Relaxed structures: I-42m Cu2CdSiTe4(001) on Fd-3m Si(100)

2 cells of Cu2CdSiTe4(001) on 5 of Si(100), with [110] along [01-3]; the film is strained by −0.8% and −0.8% in the plane and +1.1% along its normal. The learned potential PET-MAD placed the film on the substrate, for up to three pairs of terminations. DFT then relaxed up to 6 Å on each side of the interface, with the rest of the substrate held and the rest of the film rigid, and the same atoms of each slab alone.

The interface (8 Cd, 16 Cu, 10 H, 93 Si and 32 Te atoms), relaxed in r2SCAN+rVV10:
159
Lattice="3.8403 7.6806 0 -7.6806 3.8403 0 0 0 60.48" pbc="T T F"
H -1.918 1.659 7.054
H -5.758 5.5 7.054
H -1.918 5.5 7.054
H 1.923 5.5 7.054
H -1.918 9.34 7.054
H -5.766 3.691 8.204
H -1.926 3.691 8.204
H -5.766 7.531 8.204
H -1.926 7.531 8.204
H 1.915 7.531 8.204
Si -1.92 2.223 8.427
Si -5.761 6.063 8.427
Si -1.92 6.063 8.427
Si 1.92 6.063 8.427
Si -1.92 9.904 8.427
Si -0.001 1.895 9.719
Si -3.842 5.736 9.719
Si -0.001 5.736 9.719
Si -3.842 9.576 9.719
Si -0.001 9.576 9.719
Si -3.84 3.818 11.075
Si 0 3.818 11.075
Si -3.84 7.658 11.075
Si 0 7.658 11.075
Si -3.84 11.498 11.075
Si -5.761 3.842 12.431
Si -1.921 3.842 12.431
Si 1.92 3.842 12.431
Si -1.921 7.683 12.431
Si 1.92 7.683 12.431
Si -1.92 1.92 13.786
Si -5.76 5.76 13.786
Si -1.92 5.76 13.786
Si 1.92 5.76 13.786
Si -1.92 9.601 13.786
Si -3.84 1.92 15.143
Si 0 1.92 15.143
Si -3.84 5.76 15.143
Si 0 5.76 15.143
Si -3.84 9.601 15.143
Si 0 0 16.501
Si -3.84 3.84 16.501
Si 0 3.84 16.501
Si -3.84 7.681 16.501
Si 0 7.681 16.501
Si -5.76 3.84 17.859
Si -1.92 3.84 17.859
Si 1.92 3.84 17.859
Si -1.92 7.681 17.859
Si 1.92 7.681 17.859
Si -1.92 1.92 19.217
Si -5.76 5.76 19.217
Si -1.92 5.76 19.217
Si 1.92 5.76 19.217
Si -1.92 9.601 19.217
Si -3.84 1.92 20.574
Si 0 1.92 20.574
Si -3.84 5.76 20.574
Si 0 5.76 20.574
Si -3.84 9.601 20.574
Si 0 0 21.932
Si -3.84 3.84 21.932
Si 0 3.84 21.932
Si -3.84 7.681 21.932
Si 0 7.681 21.932
Si -5.76 3.84 23.29
Si -1.92 3.84 23.29
Si 1.92 3.84 23.29
Si -1.92 7.681 23.29
Si 1.92 7.681 23.29
Si -1.92 1.92 24.648
Si -5.76 5.76 24.648
Si -1.92 5.76 24.648
Si 1.92 5.76 24.648
Si -1.92 9.601 24.648
Si -0.002 1.829 26.014
Si -3.836 1.966 25.981
Si 0.011 5.694 25.987
Si -3.846 5.849 26.007
Si -3.848 9.63 26.044
Si 0.05 7.669 27.234
Si 0.029 3.73 27.332
Si -3.876 3.93 27.315
Si -3.889 7.752 27.441
Si 3.822 7.653 27.509
Si -1.924 3.82 28.611
Si -1.827 7.748 28.588
Si 1.851 3.826 28.84
Si -5.709 3.951 28.799
Si 1.806 7.669 28.829
Si -1.431 5.773 29.761
Si -1.173 9.648 29.841
Si -2.609 1.992 29.954
Si 1.025 5.737 30.027
Si -5.774 5.8 30.315
Te -3.395 5.719 31.508
Cu 0.501 2.645 31.985
Te -2.359 9.329 32.045
Cu -4.186 3.341 32.081
Te -1.842 1.726 32.418
Te 0.905 5.201 32.553
Cd -1.266 7.079 33.673
Cd -5.986 4.293 33.953
Si -4.532 8.396 33.951
Si -3.411 3.181 34.222
Te -2.017 4.858 35.499
Te -5.895 6.777 35.467
Te -4.066 10.446 35.497
Te -0.054 8.801 35.632
Cu -0.138 3.85 36.921
Cu -3.979 5.771 36.926
Cu 1.781 7.691 36.926
Cu -2.058 9.61 36.921
Te -0.95 1.86 38.3
Te -5.104 3.93 38.296
Te 0.657 5.85 38.296
Te -2.87 7.621 38.3
Cd -3.03 2.89 39.904
Si -6.867 4.811 39.901
Si -1.107 6.731 39.901
Cd -4.95 8.65 39.904
Te -1.983 4.962 41.504
Te -5.978 6.571 41.508
Te -0.218 8.491 41.508
Te -3.904 10.722 41.504
Cu -0.139 3.851 42.883
Cu -3.979 5.77 42.878
Cu 1.782 7.69 42.878
Cu -2.059 9.611 42.883
Te -1.263 2.01 44.254
Te -4.79 3.78 44.257
Te 0.97 5.7 44.257
Te -3.183 7.77 44.254
Si -3.027 2.891 45.858
Cd -6.871 4.81 45.861
Cd -1.11 6.73 45.861
Si -4.947 8.651 45.858
Te -2.138 4.65 47.465
Te -5.824 6.882 47.461
Te -0.063 8.802 47.461
Te -4.058 10.411 47.465
Cu -0.138 3.85 48.835
Cu -3.979 5.771 48.84
Cu 1.781 7.691 48.84
Cu -2.058 9.61 48.835
Te -0.969 1.852 50.208
Te -5.075 3.933 50.205
Te 0.686 5.853 50.205
Te -2.889 7.613 50.208
Si -6.863 4.809 51.785
Si -1.103 6.729 51.785
Cd -3.023 2.892 51.891
Cd -4.943 8.653 51.891
Te -1.722 4.906 53.434
Cu -3.98 5.758 53.448
Te -6.232 6.629 53.431
Cu 1.78 7.678 53.448
Te -0.472 8.549 53.431
Te -3.642 10.667 53.434

The strained slab of I-42m Cu2CdSiTe4(001) alone (8 Cd, 16 Cu, 8 Si and 32 Te atoms), relaxed in r2SCAN+rVV10:
64
Lattice="3.8403 7.6806 0 -7.6806 3.8403 0 0 0 34.56" pbc="T T F"
Te -1.429 1.868 6.703
Cu -0.168 3.917 6.675
Te -4.64 4.028 6.703
Te 1.12 5.948 6.703
Te -3.349 7.628 6.702
Cu -2.088 9.678 6.675
Cd -6.88 4.856 8.277
Cd -1.12 6.776 8.277
Si -3.04 2.939 8.366
Si -4.96 8.7 8.365
Te -2.135 4.715 9.955
Te -5.862 6.92 9.952
Te -0.102 8.84 9.952
Te -4.056 10.476 9.955
Cu -0.157 3.896 11.319
Cu -3.998 5.817 11.324
Cu 1.763 7.737 11.324
Cu -2.077 9.656 11.319
Te -0.969 1.906 12.698
Te -5.122 3.976 12.695
Te 0.638 5.896 12.695
Te -2.889 7.667 12.698
Cd -3.049 2.936 14.302
Si -6.886 4.857 14.3
Si -1.126 6.778 14.3
Cd -4.969 8.697 14.302
Te -2.002 5.008 15.902
Te -5.997 6.617 15.906
Te -0.237 8.537 15.906
Te -3.922 10.769 15.902
Cu -0.157 3.897 17.281
Cu -3.997 5.816 17.276
Cu 1.763 7.736 17.276
Cu -2.078 9.658 17.281
Te -1.282 2.056 18.652
Te -4.809 3.826 18.656
Te 0.951 5.747 18.656
Te -3.202 7.816 18.652
Si -3.046 2.937 20.257
Cd -6.889 4.856 20.259
Cd -1.129 6.777 20.259
Si -4.966 8.698 20.257
Te -2.157 4.697 21.863
Te -5.842 6.928 21.859
Te -0.082 8.848 21.859
Te -4.077 10.457 21.863
Cu -0.157 3.896 23.234
Cu -3.998 5.817 23.238
Cu 1.763 7.737 23.238
Cu -2.077 9.656 23.234
Te -0.988 1.898 24.606
Te -5.093 3.979 24.604
Te 0.667 5.899 24.604
Te -2.908 7.659 24.606
Si -6.882 4.855 26.183
Si -1.122 6.775 26.183
Cd -3.042 2.939 26.289
Cd -4.962 8.699 26.289
Te -1.741 4.953 27.832
Cu -3.999 5.804 27.846
Te -6.251 6.675 27.83
Cu 1.761 7.724 27.846
Te -0.491 8.596 27.83
Te -3.661 10.713 27.832
